Relaxed structures from a DFT study of Mg at the coincidence interface of Ru(0001) with β-Si3N4(0001)

They can include metastable forms and reference structures, such as a clean host or a free molecule. Learned potentials proposed many of the starting structures, and made any amorphous part.

A slab (MgN96Ru150Si72), relaxed in r2SCAN with the first 67 atoms held:
319
Lattice="13.5215 0 0 -6.7608 11.71 0 0 0 35.77" pbc="T T F"
N 11.282 1.07 15.294
N 2.063 1.39 15.295
N 6.953 1.432 15.294
N 4.525 4.998 15.295
N 0.169 5.326 15.295
N 8.827 5.316 15.28
N -2.257 8.893 15.28
N 2.044 9.211 15.294
N 6.948 9.215 15.28
Si 5.221 1.648 15.429
Si -1.186 2.462 15.429
Si 9.543 3.704 15.356
Si -1.563 5.524 15.421
Si 5.563 6.399 15.421
Si 2.723 7.604 15.429
Si 5.194 9.401 15.356
Si -1.219 10.318 15.356
Si -4.003 11.5 15.421
N 4.496 0.027 15.486
N -2.228 3.9 15.486
N 4.488 7.787 15.486
N 9.013 0.001 16.692
Si 10.805 0.17 16.692
Si 7.971 1.469 16.692
N 8.974 2.833 16.679
N 2.252 3.904 16.69
Si 8.375 6.158 16.708
N -4.508 7.808 16.66
Si -2.761 8.08 16.708
Si 7.904 9.185 16.708
Si 1.502 10.075 16.692
N -0.181 10.261 16.679
N 4.724 10.329 16.679
Si 1.597 2.174 16.758
N -0.166 2.264 16.848
N 4.882 2.631 16.848
Si 4.079 4.202 16.758
Si 1.082 5.337 16.758
N 2.041 6.818 16.848
N -2.109 6.414 16.856
N 6.606 6.427 16.856
N -4.501 10.583 16.856
Ru -3.128 5.488 18.645
Ru 6.313 7.772 18.645
Ru -3.189 10.163 18.645
Ru 2.24 0.791 18.666
Ru -0.457 0.888 18.69
Ru 6.22 3.066 18.69
Ru 9.002 3.11 18.708
Ru 4.955 5.45 18.666
Ru 7.588 5.405 18.734
Ru -0.438 5.472 18.666
Ru -1.716 7.775 18.734
Ru 0.995 7.76 18.69
Ru -0.434 10.147 18.708
Ru -5.877 10.243 18.734
Ru 4.95 10.166 18.708
Ru 4.944 0.763 18.763
Ru 3.578 3.05 18.85
Ru -1.814 3.144 18.763
Ru 0.849 3.183 18.85
Ru 2.329 5.48 18.85
Ru -4.508 7.808 18.815
Ru 3.627 7.806 18.763
Ru 7.614 0.785 18.866
Ru 10.392 0.82 18.866
Ru 2.272 10.108 18.866
Mg 9.171 0.087 6.067
Si -1.247 2.213 6.443
N 11.222 3.861 6.488
N 4.503 7.872 6.494
N -2.176 11.679 6.486
N 11.003 0.975 6.65
N 7.126 1.272 6.673
N 2.171 1.451 6.699
N 4.477 5.007 6.689
N 0.192 5.336 6.689
N 8.725 5.294 6.701
N -2.269 8.823 6.679
N 7.006 9.235 6.688
N 2.116 9.433 6.672
Si 2.868 0.039 6.944
Si 5.498 1.387 6.926
Si -1.396 5.252 6.931
Si 2.819 7.96 6.931
Si -1.443 10.161 6.947
Si 9.596 3.968 6.967
Si 5.302 6.354 6.953
Si 5.432 9.292 6.956
Si 1.492 2.285 8.011
Si 4.004 4.086 8.023
Si 1.202 5.332 8.017
Si 8.284 6.186 8.047
Si -2.754 7.94 8.041
Si 8.008 9.226 8.049
Si 10.805 0.195 8.141
N -0.278 2.366 8.052
N 4.825 2.443 8.089
N 2.254 3.905 8.053
N -2.068 6.308 8.134
N 2.254 6.849 8.094
N 9.016 7.791 8.06
N -4.432 10.65 8.139
N 2.236 11.701 8.126
Si 7.993 1.475 8.166
N 9.042 2.862 8.176
N 6.508 6.449 8.152
Si 1.5 10.09 8.154
N -0.245 10.284 8.159
N 4.723 10.257 8.174
N 4.508 0 9.533
Si -1.198 2.453 9.525
N -2.243 3.906 9.54
N 4.506 7.804 9.545
N 11.287 1.014 9.585
N 1.991 1.437 9.551
N 6.998 1.468 9.597
Si 5.239 1.62 9.619
Si 9.513 3.749 9.63
N 4.527 4.896 9.553
N 8.734 5.331 9.569
N 0.256 5.381 9.553
Si -1.507 5.521 9.608
Si 5.538 6.344 9.623
Si 2.738 7.628 9.622
N -2.23 8.79 9.554
N 1.984 9.228 9.591
N 7.022 9.281 9.559
Si 5.27 9.417 9.633
Si -1.246 10.239 9.629
Si -4.038 11.554 9.613
N 9.014 -0.001 11.008
Si 10.777 0.186 11.027
Si 7.985 1.435 11.042
Si 1.523 2.289 10.994
N -0.235 2.467 11.003
N 4.734 2.473 11.032
N 9.015 2.867 11.035
N 2.251 3.9 11.005
Si 3.998 4.088 11.006
Si 1.213 5.322 11.003
Si 8.293 6.197 11.005
N -2.017 6.372 11.035
N 6.528 6.368 11.041
N 2.254 6.763 11.034
N -4.506 7.805 11
Si -2.753 7.977 11.002
Si 7.99 9.235 11.005
Si 1.529 10.1 11.038
N -0.232 10.273 11.028
N 4.74 10.277 11.031
N -4.506 10.678 11.035
N 11.292 1.033 12.45
N 2.005 1.423 12.443
N 4.521 4.933 12.446
N 8.771 5.327 12.441
N 0.227 5.355 12.446
N -2.239 8.836 12.435
N 6.99 9.258 12.437
N 4.501 0.004 12.481
N 6.98 1.457 12.456
Si 5.217 1.62 12.501
Si -1.203 2.48 12.474
Si 9.518 3.724 12.478
N -2.249 3.908 12.484
Si -1.532 5.519 12.493
Si 5.545 6.372 12.498
Si 2.75 7.611 12.501
N 4.507 7.802 12.484
N 2.007 9.22 12.454
Si 5.229 9.416 12.478
Si -1.225 10.282 12.477
Si -4.019 11.531 12.494
N 9.014 0.001 13.901
Si 10.779 0.185 13.89
Si 7.976 1.438 13.896
Si 1.535 2.284 13.893
N -0.221 2.464 13.926
N 4.734 2.486 13.933
N 9.019 2.866 13.891
N 2.252 3.903 13.908
Si 4.007 4.096 13.898
Si 1.206 5.328 13.896
Si 8.297 6.196 13.88
N -2.029 6.381 13.93
N 6.538 6.375 13.932
N 2.241 6.762 13.934
N -4.508 7.808 13.887
Si -2.753 7.992 13.878
Si 7.977 9.235 13.879
Si 1.529 10.094 13.895
N -0.232 10.284 13.889
N 4.731 10.274 13.89
N -4.511 10.668 13.93
Ru 0.914 1.538 20.808
Ru 3.59 1.502 20.83
Ru 6.286 1.565 20.815
Ru 11.733 1.575 20.816
Ru -0.495 3.942 20.829
Ru 4.968 3.925 20.808
Ru 7.648 3.887 20.794
Ru 10.34 3.92 20.768
Ru 0.873 6.242 20.807
Ru 9.008 6.202 20.79
Ru 3.661 6.261 20.829
Ru -3.117 8.602 20.791
Ru -0.433 8.584 20.794
Ru 2.259 8.563 20.817
Ru 4.985 8.599 20.768
Ru 7.627 8.61 20.79
Ru -1.807 10.896 20.767
Ru 6.304 10.945 20.793
Ru 8.991 1.58 20.888
Ru 2.252 3.901 20.852
Ru -1.828 6.235 20.872
Ru 6.312 6.27 20.872
Ru -4.49 10.912 20.871
Ru 0.894 10.898 20.887
Ru 3.634 10.936 20.889
Ru 2.248 0.774 22.945
Ru 0.883 3.118 22.949
Ru 3.617 3.111 22.948
Ru -0.456 5.471 22.944
Ru 2.256 5.482 22.948
Ru 4.964 5.465 22.944
Ru 7.665 5.461 22.94
Ru 10.348 5.46 22.947
Ru -1.802 7.811 22.941
Ru 6.311 7.824 22.947
Ru -3.144 10.14 22.947
Ru 7.655 10.149 22.94
Ru 4.962 0.764 22.965
Ru 7.645 0.776 22.958
Ru 10.369 0.796 22.958
Ru 13.065 0.784 22.954
Ru 6.306 3.118 22.953
Ru 9.012 3.144 22.954
Ru 11.701 3.128 22.964
Ru 0.906 7.809 22.953
Ru 3.616 7.819 22.965
Ru 9.013 7.807 22.959
Ru -0.471 10.138 22.955
Ru 2.265 10.14 22.958
Ru 4.976 10.14 22.955
Ru 0.903 1.561 25.111
Ru 3.601 1.559 25.109
Ru 6.306 1.562 25.114
Ru 9.011 1.56 25.113
Ru 11.722 1.56 25.115
Ru -0.451 3.904 25.109
Ru 2.252 3.901 25.088
Ru 4.954 3.903 25.111
Ru 7.659 3.904 25.107
Ru 10.362 3.905 25.112
Ru -1.807 6.244 25.115
Ru 0.899 6.24 25.111
Ru 3.606 6.24 25.11
Ru 6.31 6.246 25.114
Ru 9.01 6.242 25.103
Ru -3.155 8.584 25.102
Ru -0.453 8.583 25.107
Ru 2.251 8.579 25.114
Ru 4.961 8.587 25.113
Ru 7.661 8.587 25.102
Ru -4.507 10.924 25.116
Ru -1.806 10.922 25.113
Ru 0.901 10.925 25.115
Ru 3.605 10.928 25.115
Ru 6.311 10.928 25.109
Ru -0.449 0.778 27.248
Ru 2.252 0.778 27.237
Ru 4.955 0.776 27.25
Ru 7.661 0.777 27.24
Ru 10.365 0.777 27.241
Ru 0.9 3.12 27.241
Ru 3.604 3.118 27.241
Ru 6.307 3.121 27.248
Ru 9.011 3.121 27.241
Ru -0.453 5.46 27.237
Ru 2.253 5.461 27.24
Ru 4.956 5.461 27.236
Ru 7.662 5.463 27.239
Ru 10.363 5.463 27.242
Ru -1.807 7.804 27.24
Ru 0.898 7.801 27.249
Ru 6.311 7.804 27.242
Ru -3.157 10.142 27.242
Ru -0.452 10.143 27.241
Ru 2.252 10.145 27.242
Ru 4.958 10.146 27.241
Ru 7.661 10.143 27.24
Ru 11.717 3.121 27.251
Ru 3.606 7.803 27.251
Ru 9.013 7.803 27.253
Ru 0.899 1.561 29.289
Ru 3.605 1.556 29.288
Ru 6.309 1.559 29.288
Ru 9.012 1.557 29.288
Ru 11.719 1.556 29.288
Ru -0.453 3.899 29.288
Ru 2.253 3.899 29.281
Ru 4.953 3.897 29.288
Ru 7.662 3.9 29.287
Ru 10.363 3.902 29.287
Ru -1.803 6.241 29.293
Ru 0.903 6.24 29.288
Ru 3.604 6.242 29.288
Ru 6.307 6.241 29.293
Ru 9.012 6.241 29.29
Ru -3.156 8.583 29.29
Ru -0.454 8.584 29.288
Ru 2.25 8.581 29.288
Ru 4.96 8.584 29.288
Ru 7.66 8.583 29.29
Ru -4.509 10.927 29.294
Ru -1.806 10.923 29.288
Ru 0.901 10.926 29.288
Ru 3.603 10.927 29.289
Ru 6.31 10.923 29.287
